Relaxed point defects in B4C (Cm)

Each is one defect in a periodic cell, named by the atoms that it adds and removes. Nearby atoms may have rearranged, and its site needn't be the most stable one. Unless it was free, the lattice is the bulk crystal's, which may come from another functional.

B in place of one C atom (B253C62, charge -1), relaxed in r2SCAN:
315
Lattice="1.4597 0 13.2627 -10.6987 -8.3913 -4.4219 10.6987 -8.3913 4.4219" pbc="T T T"
B -8.3 -9.293 -3.105
B -8.3 -7.49 -3.105
B -5.375 -9.766 -2.153
B -5.376 -7.016 -2.152
B -8.864 -8.392 -1.669
B -4.5 -11.189 -1.635
B -4.5 -5.594 -1.635
B -6.299 -11.187 -1.522
B -6.299 -5.595 -1.522
C -5.251 -8.391 -1.327
B -2.214 -11.192 -0.845
B -6.595 -8.391 -0.847
B -2.214 -5.59 -0.845
C -7.935 -8.391 -0.352
C -3.553 -11.189 -0.342
C -3.553 -5.594 -0.342
C -2.644 -13.986 -0.026
B -0.001 -11.187 0.002
B -4.38 -8.391 -0.005
C -2.646 -8.392 -0.028
B -0.001 -5.595 0.002
C -2.643 -2.798 -0.025
B 0.891 -15.345 0.494
B -3.503 -12.55 0.523
B 0.87 -12.625 0.525
B -3.506 -9.828 0.521
B 0.873 -9.752 0.526
B -7.893 -9.75 0.52
B -7.894 -7.033 0.521
B -3.505 -6.955 0.52
B 0.871 -7.03 0.527
B -3.504 -4.232 0.523
B 0.872 -4.157 0.524
B 0.889 -1.438 0.495
B -1.985 -14.889 1.341
B -1.993 -13.086 1.343
B 2.379 -12.093 1.345
B -6.376 -10.287 1.337
B 2.381 -10.29 1.346
B -1.996 -9.292 1.34
B -1.995 -7.491 1.34
B -6.376 -6.496 1.337
B 2.38 -6.493 1.346
B 2.379 -4.69 1.345
B -1.993 -3.697 1.343
B -1.984 -1.894 1.34
B -0.55 -15.875 1.395
B -0.573 -12.098 1.432
B -0.572 -10.28 1.433
B -4.951 -9.301 1.427
B -4.95 -7.482 1.428
B -0.572 -6.503 1.433
B -0.572 -4.685 1.432
B -0.55 -0.908 1.395
B 0.964 -15.363 2.237
B 0.964 -1.419 2.237
B -3.429 -12.565 2.271
B 0.939 -12.62 2.278
B 5.324 -12.563 2.27
B -7.809 -9.768 2.269
B -3.433 -9.814 2.27
B 0.945 -9.769 2.274
B 5.32 -9.814 2.276
B -7.81 -7.015 2.27
B -3.432 -6.968 2.268
B 0.943 -7.014 2.275
B 5.321 -6.969 2.275
B -3.43 -4.217 2.272
B 0.94 -4.162 2.277
B 5.323 -4.22 2.271
B -2.551 -13.987 2.793
B 1.819 -11.194 2.791
B -2.557 -8.392 2.786
B 6.2 -8.392 2.792
B 1.819 -5.59 2.79
B -2.55 -2.796 2.793
B 0.022 -11.193 2.904
B -4.354 -8.391 2.897
B 4.401 -8.391 2.907
B 0.022 -5.589 2.904
C 1.058 -14 3.095
C -3.3 -11.187 3.097
C 5.45 -11.19 3.101
C -7.688 -8.391 3.096
C 1.074 -8.391 3.1
C -3.3 -5.596 3.097
C 5.45 -5.593 3.1
C 1.058 -2.783 3.095
B -0.282 -14.049 3.602
B -4.643 -11.194 3.571
B 4.108 -11.19 3.578
B -9.038 -8.392 3.559
B -0.269 -8.391 3.574
B 8.492 -8.391 3.577
B -4.643 -5.589 3.571
B 4.108 -5.593 3.578
B -0.282 -2.733 3.602
C -1.622 -13.972 4.093
C -5.982 -11.191 4.077
C 2.769 -11.189 4.081
C -1.609 -8.391 4.077
C 7.151 -8.391 4.081
C -5.982 -5.592 4.077
C 2.769 -5.594 4.081
C -1.622 -2.811 4.093
B 1.932 -13.993 4.419
C 3.671 -13.989 4.391
B -2.432 -11.186 4.421
C -0.7 -11.188 4.396
B 6.322 -11.188 4.422
B -6.814 -8.391 4.413
C -5.077 -8.392 4.387
B 1.945 -8.391 4.422
C 3.678 -8.392 4.398
B -2.432 -5.596 4.421
C -0.7 -5.596 4.396
B 6.322 -5.594 4.422
B 1.932 -2.789 4.419
C 3.671 -2.795 4.391
B -1.562 -12.622 4.942
B 2.814 -12.554 4.94
B -5.935 -9.828 4.937
B -1.558 -9.751 4.942
B 2.818 -9.828 4.946
B 7.199 -9.752 4.947
B -5.933 -6.955 4.936
B -1.559 -7.031 4.943
B 2.819 -6.955 4.945
B 7.198 -7.031 4.948
B -1.561 -4.16 4.941
B 2.813 -4.229 4.941
B -0.056 -15.882 5.782
B 4.327 -13.085 5.759
B -0.051 -12.088 5.763
B -0.049 -10.286 5.762
B -7.378 -9.302 5.846
B -4.424 -9.291 5.756
B 4.33 -9.292 5.765
B -7.378 -7.481 5.846
B -4.424 -7.492 5.756
B 4.331 -7.491 5.765
B -0.05 -6.497 5.762
B -0.051 -4.695 5.763
B 4.327 -3.697 5.759
B -0.057 -0.901 5.782
B 1.363 -14.893 5.872
B 1.373 -13.076 5.854
B -3.003 -12.094 5.855
B 5.751 -12.098 5.852
B -3.002 -10.276 5.851
B 5.754 -10.281 5.854
B 1.374 -9.3 5.853
B 1.375 -7.482 5.854
B -3.003 -6.506 5.85
B 5.754 -6.502 5.853
B -3.003 -4.688 5.855
B 5.751 -4.685 5.852
B 1.373 -3.707 5.853
B 1.363 -1.889 5.872
B -1.486 -12.608 6.694
B 2.893 -12.562 6.69
B -5.858 -9.813 6.685
B -1.485 -9.763 6.691
B 2.892 -9.813 6.695
B 7.273 -9.762 6.695
B -5.857 -6.969 6.684
B -1.486 -7.019 6.692
B 2.893 -6.969 6.693
B 7.272 -7.02 6.696
B -1.485 -4.175 6.693
B 2.892 -4.221 6.691
B 3.769 -13.984 7.207
B -0.611 -11.186 7.208
B -4.983 -8.392 7.201
B 3.769 -8.392 7.215
B -0.611 -5.598 7.208
B 3.769 -2.799 7.207
B 1.973 -13.981 7.323
B -2.406 -11.185 7.322
B 6.349 -11.185 7.323
B -6.776 -8.391 7.308
B 1.971 -8.391 7.324
B 10.752 -8.391 7.254
B -2.406 -5.596 7.322
B 6.349 -5.596 7.323
B 1.973 -2.801 7.323
C -1.36 -13.972 7.529
C -5.726 -11.185 7.515
C 3.021 -11.188 7.519
C -1.353 -8.391 7.52
C 7.376 -8.391 7.518
C -5.726 -5.598 7.515
C 3.021 -5.595 7.519
C -1.36 -2.811 7.528
B 1.677 -11.192 7.992
B -2.697 -8.391 7.989
B 6.048 -8.391 8.012
B 1.677 -5.591 7.992
C 0.339 -11.187 8.5
C -4.035 -8.391 8.494
C 4.706 -8.391 8.513
C 0.339 -5.596 8.5
B -0.489 -13.981 8.841
C 1.246 -13.984 8.815
B -4.858 -11.19 8.837
C -3.127 -11.191 8.813
B 3.888 -11.188 8.844
C 5.622 -11.186 8.819
B -9.224 -8.391 8.81
C -7.49 -8.392 8.786
B -0.485 -8.391 8.842
C 1.248 -8.392 8.817
B 10.03 -8.392 8.78
B -4.858 -5.592 8.837
C -3.127 -5.593 8.813
B 3.888 -5.594 8.844
C 5.622 -5.597 8.819
B -0.489 -2.801 8.841
C 1.246 -2.799 8.815
B 8.261 -8.391 8.856
B 0.385 -15.42 9.366
B -3.989 -12.629 9.362
B 4.762 -12.623 9.366
B 0.386 -12.548 9.364
B -3.985 -9.753 9.359
B 0.387 -9.828 9.365
B 4.76 -9.753 9.371
B 9.132 -9.82 9.379
B -3.986 -7.029 9.36
B 0.388 -6.955 9.364
B 4.758 -7.03 9.372
B 9.132 -6.963 9.378
B -3.988 -4.154 9.361
B 0.385 -4.235 9.365
B 4.763 -4.159 9.365
B 0.386 -1.363 9.366
B 1.896 -14.883 10.183
B 1.895 -13.084 10.182
B -2.479 -12.09 10.182
B 6.272 -12.088 10.186
B -2.478 -10.289 10.182
B 6.27 -10.285 10.194
B 1.896 -9.292 10.186
B 1.896 -7.49 10.186
B -2.479 -6.494 10.182
B 6.27 -6.498 10.195
B -2.478 -4.693 10.182
B 6.272 -4.695 10.186
B 1.894 -3.7 10.182
B 1.896 -1.901 10.183
B -1.059 -14.891 10.274
B -1.056 -13.074 10.276
B 3.317 -12.099 10.275
B -5.427 -10.28 10.264
B 3.316 -10.282 10.278
B -1.057 -9.301 10.273
B 7.685 -9.301 10.287
B -1.056 -7.482 10.274
B 7.685 -7.482 10.288
B -5.427 -6.503 10.263
B 3.316 -6.5 10.277
B 3.317 -4.684 10.275
B -1.056 -3.708 10.276
B -1.058 -1.892 10.275
B 0.459 -15.404 11.111
B 0.461 -12.561 11.113
B 4.835 -12.612 11.115
B 0.459 -9.814 11.115
B 4.831 -9.767 11.118
B 9.205 -9.816 11.126
B 0.46 -6.969 11.114
B 4.83 -7.015 11.119
B 9.205 -6.966 11.125
B 0.459 -4.222 11.114
B 4.836 -4.171 11.114
B 0.46 -1.379 11.11
B 1.336 -13.981 11.627
B 5.707 -11.189 11.634
B 1.334 -8.392 11.632
B 10.08 -8.392 11.647
B 5.707 -5.594 11.635
B 1.336 -2.802 11.628
B -0.461 -13.983 11.745
B 3.911 -11.19 11.748
B -0.463 -8.391 11.743
B 3.911 -5.591 11.748
B -0.461 -2.799 11.745
B 8.282 -8.391 11.758
C 0.589 -11.187 11.942
C 4.961 -8.391 11.946
C 0.589 -5.596 11.942
B 3.629 -13.981 12.408
B 7.994 -11.171 12.409
B 3.619 -8.391 12.421
B 7.994 -5.612 12.408
B 3.629 -2.802 12.408
C 2.291 -13.975 12.908
C 6.657 -11.185 12.924
C 2.28 -8.391 12.925
C 11.033 -8.391 12.94
C 6.657 -5.598 12.924
C 2.29 -2.808 12.908
C 3.191 -11.189 13.24
C 7.563 -8.392 13.244
C 3.19 -5.595 13.24
B 5.831 -8.391 13.268
B 6.704 -9.826 13.791
B 6.705 -6.957 13.79
B 8.215 -9.292 14.607
B 8.216 -7.491 14.607
B 5.267 -13.077 14.693
B 5.262 -9.3 14.7
B 5.262 -7.482 14.701
B 5.266 -3.706 14.692
C 11.289 -8.391 16.345
